Relaxed surfaces of N2ThCa2 (R-3m)

Miller indices refer to the conventional cell with roughly a = 3.6 Å, c = 27.5 Å. A slab's termination, or an adsorbate's site, needn't be the most stable one. Unless it was free, the lattice is the bulk crystal's, which may come from another functional.

A (0001) slab (4 Ca, 4 N and 2 Th atoms), relaxed in r2SCAN+rVV10:
10
Lattice="3.6371 0 0 -1.8186 3.1498 0 0 0 30.4786" pbc="T T F"
Ca 0 0 7.803
N 1.819 1.05 9.274
Th 0 2.1 10.65
N 0 0 12.035
Ca 1.819 1.05 13.494
Ca 0 2.1 16.985
N 0 0 18.444
Th 1.819 1.05 19.828
N 0 2.1 21.204
Ca 0 0 22.676

A (01-15) slab (12 Ca, 12 N and 6 Th atoms), relaxed in r2SCAN+rVV10:
30
Lattice="3.6371 0 0 1.8186 10.5577 0 0 0 30.0943" pbc="T T F"
Ca 1.819 7.786 7.953
Th 1.819 4.414 8.263
N 3.637 6.045 8.257
Ca 1.819 0.938 8.541
N 3.637 2.765 8.576
N 1.819 4.482 10.608
Ca 3.637 6.282 10.646
Th 3.637 2.771 10.973
N 1.819 1.083 11.16
Ca 1.819 9.831 11.299
Ca 1.819 4.682 13.371
N 3.637 2.9 13.471
Th 1.819 1.168 13.691
N 1.819 10.028 13.895
Ca 3.637 8.227 14.026
Ca 3.637 3.086 16.068
N 1.819 1.284 16.2
Th 1.819 10.145 16.403
N 3.637 8.412 16.624
Ca 1.819 6.63 16.723
Ca 1.819 1.481 18.796
N 1.819 10.229 18.934
Th 3.637 8.541 19.121
Ca 3.637 5.03 19.449
N 1.819 6.83 19.486
N 3.637 8.547 21.518
Ca 1.819 10.374 21.554
N 3.637 5.267 21.837
Th 1.819 6.898 21.831
Ca 1.819 3.526 22.141

A (02-27) slab (14 Ca, 14 N and 7 Th atoms), relaxed in r2SCAN+rVV10:
35
Lattice="3.6371 0 0 1.8186 19.7392 0 0 0 26.166" pbc="T T F"
Ca 3.637 19.511 7.848
N 1.819 17.889 8.456
Th 3.637 16.284 8.713
N 1.819 14.7 9.271
Ca 1.819 9.199 9.5
Ca 3.637 12.907 9.467
N 3.637 7.521 10.018
Th 1.819 5.912 10.181
Ca 1.819 2.524 10.607
N 3.637 4.292 10.695
Ca 1.819 18.525 10.789
N 3.637 16.707 11.023
Th 1.819 15.082 11.63
N 3.637 13.411 12.064
Ca 3.637 7.998 12.399
Ca 1.819 11.642 12.395
N 1.819 6.209 12.485
Th 3.637 4.592 13.083
N 1.819 2.976 13.681
Ca 3.637 1.186 13.767
Ca 3.637 17.281 13.771
N 1.819 15.512 14.102
Th 3.637 13.841 14.536
N 1.819 12.216 15.143
Ca 3.637 10.399 15.377
N 3.637 4.893 15.471
Ca 1.819 6.66 15.559
Th 1.819 3.272 15.985
N 3.637 1.663 16.148
Ca 1.819 16.017 16.699
Ca 3.637 19.724 16.666
N 3.637 14.223 16.895
Th 1.819 12.639 17.453
N 3.637 11.035 17.71
Ca 1.819 9.412 18.318

A (0 1 -1 11) slab (12 Ca, 12 N and 6 Th atoms), relaxed in r2SCAN+rVV10:
30
Lattice="3.6371 0 0 1.8186 14.7409 0 0 0 27.2616" pbc="T T F"
Ca 3.637 4.047 7.842
N 1.819 5.766 8.503
Th 3.637 7.396 8.815
N 1.819 8.947 9.379
Ca 1.819 1.463 9.727
Ca 3.637 10.668 9.69
N 3.637 3.206 10.272
Th 1.819 4.862 10.727
N 3.637 6.612 11.022
Ca 1.819 8.284 11.693
Ca 1.819 13.73 11.722
N 1.819 0.712 12.185
Th 3.637 2.38 12.646
N 1.819 4.084 13.099
Ca 3.637 5.777 13.632
Ca 3.637 11.299 13.63
N 1.819 12.992 14.163
Th 3.637 14.696 14.616
N 3.637 1.623 15.077
Ca 1.819 3.346 15.539
Ca 1.819 8.792 15.569
N 3.637 10.464 16.24
Th 1.819 12.214 16.535
N 3.637 13.87 16.989
Ca 3.637 0.873 17.535
Ca 3.637 6.408 17.572
N 1.819 8.129 17.883
Th 3.637 9.68 18.447
N 1.819 11.31 18.758
Ca 3.637 13.029 19.419

A (10-17) slab (12 Ca, 12 N and 6 Th atoms), relaxed in r2SCAN+rVV10:
30
Lattice="3.6371 0 0 -1.8186 11.744 0 0 0 34.7459" pbc="T T F"
Ca 1.819 4.479 8.029
N 0 4.33 9.695
Ca 0 6.668 10.267
Th 1.819 3.788 11.276
N 1.819 6.037 11.938
Ca 1.819 8.832 12.732
N 0 3.602 12.898
Th 0 5.854 13.671
N 0 8.273 14.423
Ca 1.819 2.896 14.546
Ca 0 10.734 15.243
N 1.819 5.427 15.337
Th 1.819 7.822 16.132
N 1.819 10.198 16.941
Ca 0 4.902 17.055
Ca 0 0.929 17.691
N 0 7.376 17.805
Th 0 9.752 18.614
N 1.819 0.403 19.409
Ca 1.819 6.84 19.503
Ca 1.819 2.935 20.2
N 1.819 9.302 20.323
Th 1.819 11.72 21.075
N 0 2.229 21.847
Ca 0 8.742 22.014
N 0 11.537 22.808
Th 1.819 2.043 23.47
Ca 1.819 10.906 24.479
N 0 1.501 25.051
Ca 1.819 1.351 26.716

A (1 2 -3 14) slab (22 Ca, 22 N and 11 Th atoms), relaxed in r2SCAN+rVV10:
55
Lattice="9.6229 0 0 0 10.7132 0 0 0 27.3973" pbc="T T F"
Ca 8.657 7.178 6.855
N 7.191 6.804 8.425
Th 5.416 8.254 8.665
Ca 6.052 4.848 8.796
Ca 2.981 0.893 8.88
N 3.595 9.513 9.316
N 4.13 6.443 9.369
Ca 2.614 4.514 9.674
Th 1.996 7.89 9.684
Ca 8.47 0 10.013
N 0.072 8.886 10.427
N 0.741 5.762 10.452
Th 8.255 7.053 10.564
Ca 8.984 3.685 10.802
N 6.134 8.3 10.888
N 6.879 4.995 11.267
Ca 4.318 9.872 11.525
Th 4.793 6.422 11.695
Ca 5.501 2.934 11.754
N 2.758 7.795 12.014
N 3.412 4.467 12.275
Ca 0.774 9.282 12.59
Ca 2.001 2.347 12.714
Th 1.372 5.867 12.724
N 8.891 7.139 13.14
N -0.001 3.812 13.301
Ca 6.984 8.639 13.484
Th 7.561 5.157 13.699
Ca 8.138 1.674 13.914
N 5.5 6.501 14.097
N 6.231 3.174 14.257
Th 4.127 4.446 14.673
Ca 3.498 7.966 14.683
Ca 4.725 1.031 14.807
N 2.087 5.846 15.123
N 2.741 2.518 15.384
Ca 9.621 7.379 15.643
Th 0.706 3.891 15.702
Ca 1.181 0.441 15.872
N 8.243 5.318 16.13
N 8.988 2.013 16.51
Ca 6.138 6.628 16.595
Th 6.867 3.26 16.833
N 4.758 4.552 16.945
N 5.427 1.428 16.97
Ca 6.651 10.313 17.385
Th 3.503 2.423 17.713
Ca 2.885 5.799 17.723
N 1.368 3.87 18.028
N 1.904 0.8 18.081
Ca 2.518 9.42 18.517
Ca 9.07 5.465 18.601
Th 0.083 2.059 18.732
N 7.93 3.509 18.972
Ca 6.464 3.135 20.542

A (1 2 -3 17) slab (22 Ca, 22 N and 11 Th atoms), relaxed in r2SCAN+rVV10:
55
Lattice="9.6229 0 0 3.4367 11.3762 0 0 0 27.3072" pbc="T T F"
Ca 8.632 7.154 7.054
N 7.207 6.448 8.554
Ca 6.109 4.449 8.763
Th 5.388 7.826 8.901
N 4.139 5.92 9.444
Ca 12.332 11.043 9.385
Ca 2.652 3.874 9.657
N 3.547 8.995 9.652
Th 11.611 7.306 9.874
Ca 8.413 10.127 10.409
N 10.387 5.164 10.467
Ca 8.965 3.121 10.67
Th 8.243 6.486 10.713
N 9.697 8.301 10.679
N 6.117 7.697 11.114
N 6.891 4.385 11.232
Ca 5.541 2.291 11.574
Th 4.788 5.753 11.769
Ca 4.298 9.224 11.867
N 3.417 3.7 12.147
N 2.745 7.077 12.217
Ca 2.019 1.558 12.469
Th 10.996 5.09 12.743
Ca 10.389 8.533 12.887
N 9.619 2.997 13.154
N 8.895 6.347 13.275
Ca 8.169 0.822 13.538
Th 7.561 4.316 13.654
Ca 6.953 7.81 13.77
N 6.227 2.285 14.032
N 5.503 5.635 14.154
Ca 4.733 0.1 14.42
Th 4.126 3.542 14.564
Ca 3.479 7.075 14.838
N 2.754 1.556 15.09
N 2.082 4.933 15.161
Ca 4.638 10.785 15.44
Th 10.334 2.88 15.538
Ca 9.581 6.342 15.733
N 8.23 4.247 16.075
N 9.004 0.935 16.193
N 5.425 0.331 16.628
Th 6.878 2.147 16.594
Ca 6.157 5.512 16.637
N 4.734 3.469 16.84
Ca 10.146 9.881 16.898
Th 3.511 1.326 17.433
Ca 2.847 4.759 17.65
N 5.388 11.013 17.655
N 1.36 2.712 17.863
Ca 6.226 8.965 17.922
Th 9.734 0.806 18.407
Ca 9.013 4.183 18.544
N 7.915 2.184 18.753
Ca 6.49 1.478 20.254

A (10-14) slab (10 Ca, 10 N and 5 Th atoms), relaxed in r2SCAN+rVV10:
25
Lattice="3.6371 0 0 0 10.0769 0 0 0 33.2656" pbc="T T F"
Ca 0 9.128 7.939
N 1.819 8.504 9.513
Ca 1.819 0.518 10.698
Th 0 7.546 10.868
N 0 9.533 12.144
N 1.819 6.889 12.37
Ca 0 1.824 13.63
Ca 0 5.738 13.773
Th 1.819 8.819 13.757
N 1.819 0.856 15.112
N 0 7.969 15.251
Ca 1.819 3.084 16.497
Th 0 0 16.633
Ca 1.819 6.993 16.768
N 0 2.108 18.014
N 1.819 9.221 18.153
Th 1.819 1.258 19.508
Ca 0 4.339 19.493
Ca 0 8.253 19.636
N 1.819 3.188 20.896
N 0 0.544 21.121
Th 0 2.531 22.398
Ca 1.819 9.559 22.568
N 1.819 1.572 23.752
Ca 0 0.949 25.326

A (01-18) slab (12 Ca, 12 N and 6 Th atoms), relaxed in r2SCAN+rVV10:
30
Lattice="3.6371 0 0 0 12.4281 0 0 0 27.9838" pbc="T T F"
Ca 0 4.745 7.839
N 1.819 6.536 8.187
Th 0 8.221 8.22
N 1.819 9.839 8.523
Ca 0 11.6 8.574
Ca 1.819 2.53 10.124
N 0 4.343 10.343
Th 1.819 6.058 10.538
N 0 7.82 10.523
Ca 1.819 9.578 10.919
Ca 0 0.416 12.415
N 1.819 2.201 12.659
Th 0 3.912 12.839
N 1.819 5.657 13.002
Ca 0 7.428 13.279
Ca 1.819 10.697 14.705
N 0 0.04 14.981
Th 1.819 1.784 15.145
N 0 3.495 15.325
Ca 1.819 5.281 15.569
Ca 0 8.546 17.065
Th 0 12.067 17.446
N 1.819 10.305 17.461
N 1.819 1.354 17.641
Ca 0 3.167 17.859
Ca 1.819 6.525 19.41
N 0 8.286 19.461
Th 1.819 9.904 19.764
N 0 11.588 19.796
Ca 1.819 0.951 20.145

A (1 2 -3 11) slab (20 Ca, 20 N and 10 Th atoms), relaxed in r2SCAN+rVV10:
50
Lattice="9.6229 0 0 -3.4367 10.1469 0 0 0 26.3111" pbc="T T F"
Ca -1.035 8.08 6.697
N -2.45 7.386 8.245
Th 5.316 8.746 8.384
Ca 5.097 1.259 8.711
Ca 6.079 5.391 8.754
N 3.379 9.864 8.974
N 4.149 6.887 9.272
Th 1.981 8.132 9.416
Ca 1.686 0.883 9.859
Ca 2.705 4.8 9.863
N 0.111 9.526 9.93
N 0.746 6.239 10.417
Th -1.37 7.632 10.355
N 6.174 9.07 10.556
Ca -0.656 4.234 10.905
Ca 7.611 0.423 11.047
N 6.887 5.731 11.216
Th 4.8 7.138 11.57
N 2.748 8.434 11.806
Ca 5.457 3.677 11.972
Ca 0.751 9.983 12.151
N 3.463 5.192 12.364
Th 1.361 6.587 12.68
N -0.73 7.96 12.857
Ca 1.979 3.132 13.135
Ca -2.666 9.479 13.176
N 0.043 4.651 13.454
Th 7.574 6.024 13.631
N 5.473 7.419 13.947
Ca 8.185 2.628 14.16
Ca 3.479 8.934 14.339
N 6.187 4.177 14.505
Th 4.135 5.474 14.741
N 2.048 6.88 15.095
Ca 4.761 2.042 15.264
Ca -0.032 8.377 15.407
N 2.761 3.541 15.755
N -1.433 6.373 15.894
Th 0.683 4.979 15.956
N -0.799 3.086 16.381
Ca 6.23 7.812 16.448
Ca 1.063 1.582 16.452
Th 6.954 4.48 16.895
N 4.787 5.725 17.04
N 5.557 2.747 17.338
Ca 7.275 1.206 17.6
Ca 2.856 7.221 17.557
Th 3.62 3.865 17.927
N 1.762 5.225 18.066
Ca 0.348 4.532 19.614

A (11-29) slab (14 Ca, 14 N and 7 Th atoms), relaxed in r2SCAN+rVV10:
35
Lattice="6.2997 0 0 -1.0499 10.6616 0 0 0 27.9106" pbc="T T F"
Ca 4.998 7.125 7.013
N 3.92 6.644 8.839
Ca 3.024 4.596 9.335
Th 2.051 7.901 9.325
Ca 0.156 0.088 9.821
N 1.132 5.914 10.246
N 0.251 8.91 10.293
Th 5.234 7.041 10.781
Ca -0.026 3.721 10.899
N 3.1 8.004 11.488
N 4.217 4.817 11.682
Ca 1.261 9.458 12.295
Ca 3.135 2.625 12.412
Th 2.1 6.059 12.435
N 1.028 3.929 13.214
N -0.014 7.166 13.179
Ca 4.304 8.511 13.831
Th 5.25 5.078 13.955
Ca -0.104 1.645 14.08
N 4.214 2.99 14.731
N 3.172 6.227 14.696
Th 2.1 4.098 15.475
Ca 1.064 7.531 15.499
Ca 2.939 0.698 15.616
N -0.017 5.339 16.229
N 1.099 2.153 16.422
Ca 4.225 6.435 17.012
Th 5.266 3.115 17.13
N 3.949 1.246 17.618
N 3.068 4.243 17.664
Ca 4.044 10.068 18.09
Th 2.149 2.255 18.586
Ca 1.176 5.56 18.576
N 0.28 3.512 19.072
Ca 5.501 3.032 20.897

A (1 1 -2 12) slab (16 Ca, 16 N and 8 Th atoms), relaxed in r2SCAN+rVV10 with the first 18 atoms held:
40
Lattice="6.2997 0 0 2.0999 11.697 0 0 0 29.1328" pbc="T T F"
Ca 3.15 1.549 12.082
Th 2.1 4.911 12.43
Ca 7.35 8.274 12.778
N 1.05 2.706 13.001
N 6.3 5.986 13.284
Ca 6.3 0.418 13.506
Th 5.25 3.78 13.854
Ca 4.2 7.143 14.202
N 4.2 1.575 14.425
N 3.15 4.855 14.708
Ca 5.25 10.984 14.931
Th 2.1 2.649 15.278
Ca 7.35 6.012 15.626
N 1.05 0.444 15.849
N 6.3 3.724 16.132
Ca 2.1 9.853 16.355
Th 5.25 1.519 16.703
Ca 4.2 4.881 17.05
Ca 4.939 6.867 7.261
N 3.907 5.983 8.958
Ca 3.012 3.902 9.196
Th 2.049 7.183 9.639
N 1.12 5.064 10.242
Ca 5.424 9.944 10.275
Ca 6.259 2.723 10.628
N 6.495 8.046 10.65
Th 5.223 6.099 10.935
N 4.252 3.79 11.579
N 3.052 6.975 11.767
N 6.397 11.151 17.366
N 3.098 2.64 17.554
Th 2.127 0.331 18.198
Ca 1.091 3.707 18.505
N 2.955 10.081 18.483
N 6.229 1.366 18.891
Ca 4.025 8.183 18.858
Th 7.401 10.944 19.494
Ca 4.337 2.528 19.937
N 3.443 0.447 20.174
Ca 4.51 11.26 21.872

A (1 1 -2 12) slab (24 Ca, 24 N and 12 Th atoms), relaxed in r2SCAN+rVV10 with the first 18 atoms held:
60
Lattice="6.2997 0 0 2.0999 11.697 0 0 0 34.8293" pbc="T T F"
Ca 5.25 10.984 14.931
Th 2.1 2.649 15.278
Ca 7.35 6.012 15.626
N 1.05 0.444 15.849
N 6.3 3.724 16.132
Ca 2.1 9.853 16.355
Th 5.25 1.519 16.703
Ca 4.2 4.881 17.05
N 6.3 11.01 17.273
N 3.15 2.593 17.556
Ca 5.25 8.722 17.779
Th 2.1 0.388 18.127
Ca 1.05 3.75 18.475
N 3.15 9.879 18.697
N 6.3 1.462 18.98
Ca 2.1 7.591 19.203
Th 7.35 10.954 19.551
Ca 4.2 2.619 19.899
Ca 4.973 6.841 7.254
N 3.931 5.991 8.967
Ca 3.034 3.902 9.215
Th 2.07 7.181 9.634
N 1.139 5.077 10.259
Ca 5.501 9.966 10.299
Ca 6.269 2.711 10.63
N 6.552 8.054 10.692
Th 5.25 6.111 10.935
N 4.246 3.813 11.577
N 3.091 6.978 11.79
Ca 3.156 1.585 12.09
Th 2.099 4.918 12.45
Ca 7.514 8.328 12.767
N 1.036 2.675 12.981
N 6.286 5.955 13.324
Ca 6.296 0.397 13.481
Th 5.253 3.794 13.848
Ca 4.275 7.216 14.093
N 4.196 1.584 14.422
N 3.152 4.838 14.715
N 6.297 8.765 20.115
N 3.153 0.322 20.407
Ca 5.174 6.387 20.736
Th 4.196 9.81 20.981
Ca 1.054 1.51 21.349
N 3.164 7.648 21.505
N 2.114 10.928 21.848
Ca 1.936 5.275 22.062
Th 7.351 8.685 22.379
Ca 4.193 0.322 22.739
N 6.359 6.625 23.039
N 5.203 9.79 23.253
Th 4.2 7.492 23.895
N 2.898 5.55 24.138
Ca 3.18 10.892 24.199
Ca 3.948 3.637 24.53
N 2.011 8.527 24.57
Th 7.379 6.422 25.196
Ca 6.415 9.701 25.614
N 5.519 7.612 25.862
Ca 4.477 6.762 27.575

A (12-38) slab (20 Ca, 20 N and 10 Th atoms), relaxed in r2SCAN+rVV10:
50
Lattice="9.6229 0 0 2.7494 9.6945 0 0 0 26.1102" pbc="T T F"
Ca 8.818 6.721 6.808
Ca 9.528 2.566 7.719
Th 5.394 8.921 8.002
N 7.19 7.462 8.116
N 0.81 0.623 8.399
Ca 6.046 5.616 8.842
N 4.096 7.306 9.043
Ca 5.44 1.838 9.08
Th 11.595 8.802 9.119
Ca 2.443 5.425 9.41
N 6.903 0.227 9.657
N 6.147 9.482 10.14
N 10.36 6.889 10.247
Th 8.231 8.139 10.151
Ca 1.604 1.453 10.458
Ca 8.923 4.862 11.026
N 6.826 6.306 11.277
Th 4.764 7.721 11.337
N 2.76 9.183 11.417
Ca 7.637 1.044 11.686
Ca 5.384 4.409 12.235
Th 10.996 7.391 12.499
N 3.458 5.981 12.559
N 8.904 8.737 12.69
Ca 4.211 0.55 12.778
Ca 1.975 4.077 13.332
N 9.654 5.584 13.42
Th 7.563 6.93 13.611
N 5.478 8.34 13.552
Ca 0.803 0.217 13.875
Ca 8.172 3.583 14.424
N 6.176 5.138 14.693
Th 4.171 6.6 14.774
N 11.732 8.014 14.834
Ca 9.635 9.458 15.085
Ca 4.583 3.173 15.652
N 8.198 7.431 15.863
N 2.789 4.838 15.97
Th 10.327 6.182 15.96
N 8.906 4.399 16.453
Ca 6.493 8.896 16.7
Ca 10.369 2.788 17.03
Th 6.964 5.518 16.991
N 4.839 7.015 17.067
Ca 2.889 8.705 17.268
N 5.376 4.003 17.711
N 11.368 6.859 17.995
Th 3.541 5.399 18.108
Ca 6.281 2.06 18.391
Ca 9.74 7.6 19.302

A (21-31) slab (18 Ca, 18 N and 9 Th atoms), relaxed in r2SCAN+rVV10:
45
Lattice="9.3976 0 0 -2.1115 9.3884 0 0 0 26.9678" pbc="T T F"
Ca 1.338 4.365 7.732
N 0.669 2.305 8.616
Ca 5.068 5.665 8.679
Th 9.195 0.086 8.753
Ca 1.076 7.682 8.953
N 6.222 7.452 9.452
N 0.195 5.54 9.638
Th 8.541 3.384 9.914
Ca 2.456 1.927 10.067
N 7.923 1.071 10.446
N -0.699 8.975 10.353
Ca 4.602 8.331 10.854
Th 7.86 6.701 10.971
Ca 1.814 5.254 11.359
N 7.16 4.419 11.681
Ca 6.019 2.237 11.828
N 0.742 2.996 11.783
Th -0.001 0.727 12.331
Ca 1.144 8.606 12.546
N 6.393 7.816 12.823
N 0.055 6.429 12.984
Ca 5.388 5.514 13.113
Th -0.704 4.069 13.484
Ca 2.602 2.624 13.855
N 7.935 1.708 13.983
N 1.597 0.322 14.145
Ca 4.735 8.92 14.422
Th -1.406 7.411 14.637
Ca 1.971 5.9 15.14
N 7.248 5.141 15.185
N 0.83 3.719 15.287
Ca 6.176 2.883 15.609
Th 0.13 1.437 15.997
Ca 1.277 9.195 16.114
N 0.067 7.067 16.522
N 6.578 8.551 16.615
Ca 5.534 6.21 16.901
Th -0.551 4.753 17.053
N 7.795 2.598 17.329
N 1.768 0.686 17.516
Ca 6.914 0.456 18.015
Th -1.205 8.051 18.215
Ca 2.922 2.473 18.289
N 7.321 5.833 18.351
Ca 6.652 3.772 19.236

A (20-25) slab (14 Ca, 14 N and 7 Th atoms), relaxed in r2SCAN+rVV10 with the first 21 atoms held:
35
Lattice="3.6371 0 0 -1.8186 19.0573 0 0 0 30.311" pbc="T T F"
Th 1.819 9.095 12.128
N 1.819 1.03 12.254
Ca 0 12.123 12.352
Ca 0 16.029 13.417
N 0 8.065 13.515
Th 0 0 13.642
N 1.819 10.993 13.768
Ca 1.819 3.028 13.866
Ca 1.819 6.934 14.931
N 0 18.027 15.029
Th 0 9.962 15.155
N 0 1.898 15.282
Ca 1.819 12.991 15.38
Ca 1.819 16.897 16.445
N 1.819 8.932 16.543
Th 1.819 0.868 16.669
N 0 11.86 16.796
Ca 0 3.896 16.894
Ca 0 7.802 17.959
N 1.819 18.895 18.057
Th 1.819 10.83 18.183
Ca 1.819 1.1 7.959
Ca 1.819 11.089 9.43
N 0 0.27 9.453
Th 0 18.197 10.655
Ca 0 2.21 10.863
N 0 10.197 10.954
N 1.819 17.35 12.015
N 1.819 2.575 18.296
N 0 9.728 19.357
Ca 0 17.715 19.448
Th 0 1.728 19.656
N 1.819 0.598 20.858
Ca 1.819 8.836 20.881
Ca 1.819 18.825 22.352

A (11-23) slab (12 Ca, 12 N and 6 Th atoms), relaxed in r2SCAN+rVV10:
30
Lattice="6.2997 0 0 -1.0499 9.3387 0 0 0 25.6484" pbc="T T F"
Ca -0.451 6.701 7.541
Ca 0.177 2.795 8.224
Th 2.19 9.188 8.413
N 4.065 7.754 8.479
N 1.385 1.093 9.009
Ca 2.947 5.936 9.363
N 1.039 7.543 9.611
Th 5.295 8.854 10.115
N 4.174 0.575 10.434
Ca 2.415 2.219 10.769
Ca -0.175 5.532 11.246
N 4.196 6.963 11.786
Th 2.112 8.274 11.934
N 1.095 0.273 12.364
Ca 5.386 1.744 12.527
Ca 3.013 5.115 13.122
N 1.005 6.587 13.285
Th 5.237 7.925 13.714
N 3.153 9.235 13.862
Ca 2.275 1.328 14.402
Ca -0.315 4.64 14.88
N 4.225 6.285 15.215
Th 2.055 7.344 15.533
N 0.011 8.656 16.037
Ca 5.453 0.923 16.285
N 0.714 5.767 16.639
Th 5.159 7.01 17.236
N 3.285 8.445 17.17
Ca 1.923 4.065 17.424
Ca 2.551 0.159 18.107

A (21-34) slab (18 Ca, 18 N and 9 Th atoms), relaxed in r2SCAN+rVV10:
45
Lattice="9.3976 0 0 1.4077 9.5194 0 0 0 27.5414" pbc="T T F"
Ca 2.721 6.379 7.836
N 1.443 4.699 8.823
Ca 2.2 0.121 8.871
Th 9.208 2.961 9.133
Ca 6.061 0.107 9.338
N 2.326 7.854 9.787
N 7.811 1.347 9.994
Ca 3.107 3.621 10.059
Th 9.989 6.229 10.27
N 1.329 1.87 10.527
N 8.629 4.295 10.946
Th 9.241 0.039 11.326
Ca 3.899 7.009 11.324
Ca 6.772 2.713 11.551
N 2.144 5.257 11.939
N 9.296 7.651 12.16
Ca 3.233 0.802 12.451
Ca 7.471 6.022 12.491
Th 0.696 3.394 12.64
N 2.9 8.683 13.096
N 8.538 1.539 13.292
Ca 3.98 4.221 13.755
Th 1.408 6.74 13.771
Ca 8.232 9.259 13.786
N 2.267 2.422 14.249
N 9.313 4.797 14.446
Th 0.712 0.567 14.902
Ca 7.572 3.159 15.09
Ca 4.742 7.458 15.05
N 2.917 5.829 15.382
N 10.069 8.223 15.602
Ca 4.034 1.248 15.991
Th 1.564 3.922 16.215
Ca 8.314 6.472 16.218
N 3.583 9.186 16.596
N 9.476 2.091 17.015
Th 2.224 7.251 17.271
Ca 7.698 0.34 17.483
N 2.995 2.614 17.548
N 9.887 5.626 17.755
Ca 4.745 3.854 18.204
Th 1.597 1 18.409
Ca 8.606 3.84 18.671
N 1.373 8.781 18.718
Ca 9.492 7.101 19.705

A (21-37) slab (18 Ca, 18 N and 9 Th atoms), relaxed in r2SCAN+rVV10:
45
Lattice="9.6229 0 0 -4.8114 9.5719 0 0 0 27.9072" pbc="T T F"
Ca 0.199 0.903 7.978
Ca 6.438 1.393 8.969
N -2.807 9.402 9.011
Th -0.835 8.125 9.43
Ca 2.292 5.364 9.823
N 8.376 0.367 9.926
Ca 2.783 1.709 10.115
N 0.945 7.053 10.398
Th -4.194 8.477 10.543
N 4.839 0.358 10.664
Ca -0.604 2.173 11.305
N -2.074 7.513 11.319
Th 2.054 8.769 11.571
N 1.366 0.754 12.027
Ca -0.24 5.99 12.095
Ca 5.586 2.523 12.386
N 4.137 7.8 12.513
Th -1.396 9.243 12.861
Ca 6.035 6.291 13.038
N 7.481 1.135 13.173
Ca 2.11 2.911 13.628
N 0.672 8.033 13.633
Th 0 0 13.954
N 4.139 1.539 14.274
Ca 2.701 6.661 14.279
N -2.669 8.437 14.734
Ca -1.223 3.281 14.87
Th 6.207 0.329 15.046
N 0.675 1.772 15.395
Ca -0.774 7.049 15.521
Ca 5.052 3.582 15.813
N 3.446 8.818 15.881
Th 2.757 0.803 16.336
N 6.885 2.059 16.588
Ca 5.416 7.399 16.602
N -0.027 9.214 17.243
Th 9.006 1.095 17.364
N 3.867 2.519 17.51
Ca 2.028 7.863 17.792
N -3.564 9.205 17.981
Ca 2.519 4.208 18.085
Th 5.646 1.447 18.477
N 7.618 0.17 18.896
Ca -1.627 8.179 18.938
Ca 4.612 8.669 19.929

A (12-32) slab (18 Ca, 18 N and 9 Th atoms), relaxed in r2SCAN+rVV10:
45
Lattice="9.6229 0 0 -4.1241 9.1943 0 0 0 26.1981" pbc="T T F"
Ca 0.182 2.778 7.082
Ca 2.083 6.24 8.216
N 0.92 1.192 8.406
Th -1.388 8.937 8.41
Ca 5.997 2.741 8.504
N 0.4 7.549 8.937
Th 4.797 9.141 9.496
N 6.999 1.191 9.714
N -2.742 7.691 9.808
Ca -0.876 5.937 9.998
Ca 1.668 2.553 10.16
N 3.389 0.825 10.368
Th 1.394 8.832 10.642
Ca 5.326 5.993 10.892
N 3.463 7.531 11.011
N 0.002 0.868 11.634
Ca 7.662 2.446 11.56
Th -2.07 8.67 11.927
Ca 1.956 5.807 12.333
N -0.039 7.251 12.291
Ca 4.251 2.285 12.554
N 6.184 0.766 12.89
Th 4.124 8.578 13.099
N 6.188 7.195 13.308
Ca -1.501 5.676 13.644
N 2.788 0.71 13.907
Ca 0.793 2.154 13.865
Th 0.695 8.485 14.271
Ca 4.71 5.515 14.638
N 2.748 7.093 14.564
N 8.909 0.43 15.187
Ca 7.046 1.968 15.306
Th -2.769 8.323 15.556
N -0.64 7.136 15.83
Ca 1.081 5.408 16.038
Ca 3.625 2.024 16.2
N 5.491 0.27 16.39
N 5.374 6.77 16.484
Th 3.451 8.014 16.702
N 2.349 0.412 17.261
Ca 6.376 5.22 17.695
N 1.829 6.769 17.792
Th 0.014 8.218 17.788
Ca 0.666 1.721 17.982
Ca 2.567 5.183 19.116

A (22-43) slab (24 Ca, 24 N and 12 Th atoms), relaxed in r2SCAN+rVV10:
60
Lattice="6.2997 0 0 1.0499 18.41 0 0 0 26.1361" pbc="T T F"
Ca 5.27 12.002 7.373
Ca 5.665 6.534 7.69
Ca 1.051 15.595 7.732
Th 2.016 9.154 8.083
N 3.888 7.77 8.403
N 6.482 10.514 8.481
Th 4.28 18.263 8.995
N 6.122 16.849 9.089
Ca 5.944 2.611 9.174
N 0.807 7.697 9.488
N 1.368 1.133 9.587
Ca 2.776 6.109 9.563
Th 5.107 9.165 9.81
Ca 1.339 11.976 9.902
N 2.914 10.168 9.992
Ca 4.963 15.123 10.18
N 3.39 16.876 10.636
N 4.438 0.973 10.683
Th 1.187 17.907 10.668
Ca 2.495 2.495 11.09
Ca 5.888 5.934 11.349
N 3.879 7.326 11.748
Th 1.881 8.729 11.697
N 6.062 10.052 12.01
Ca 4.141 11.587 12.061
Ca 2.155 15.05 12.366
N 6.536 16.559 12.64
Th 4.42 17.912 12.617
Ca 5.672 2.302 12.882
N 1.376 0.862 12.974
N 0.724 7.176 13.162
Ca 2.727 5.735 13.254
Th 5.03 8.535 13.519
N 2.913 9.888 13.496
Ca 0.995 11.397 13.77
Ca 5.309 14.86 14.075
N 3.387 16.395 14.126
N 4.52 0.711 14.388
Th 1.269 17.718 14.439
Ca 2.512 2.104 14.787
Ca 5.905 5.542 15.046
N 3.962 7.064 15.453
Th 1.962 8.541 15.468
N 6.059 9.572 15.5
Ca 4.487 11.325 15.956
N 6.536 16.279 16.144
Ca 1.811 14.472 16.234
Th 4.342 17.283 16.326
N 0.732 6.904 16.549
N 1.293 0.341 16.648
Ca 5.623 1.928 16.573
Ca 2.456 5.426 16.962
N 3.327 9.599 17.047
Th 5.169 8.184 17.141
N 4.512 0.268 17.733
N 2.968 15.933 17.655
Th 1.134 17.293 18.053
Ca 2.734 1.504 18.446
Ca 2.099 10.853 18.404
Ca 4.179 14.445 18.763
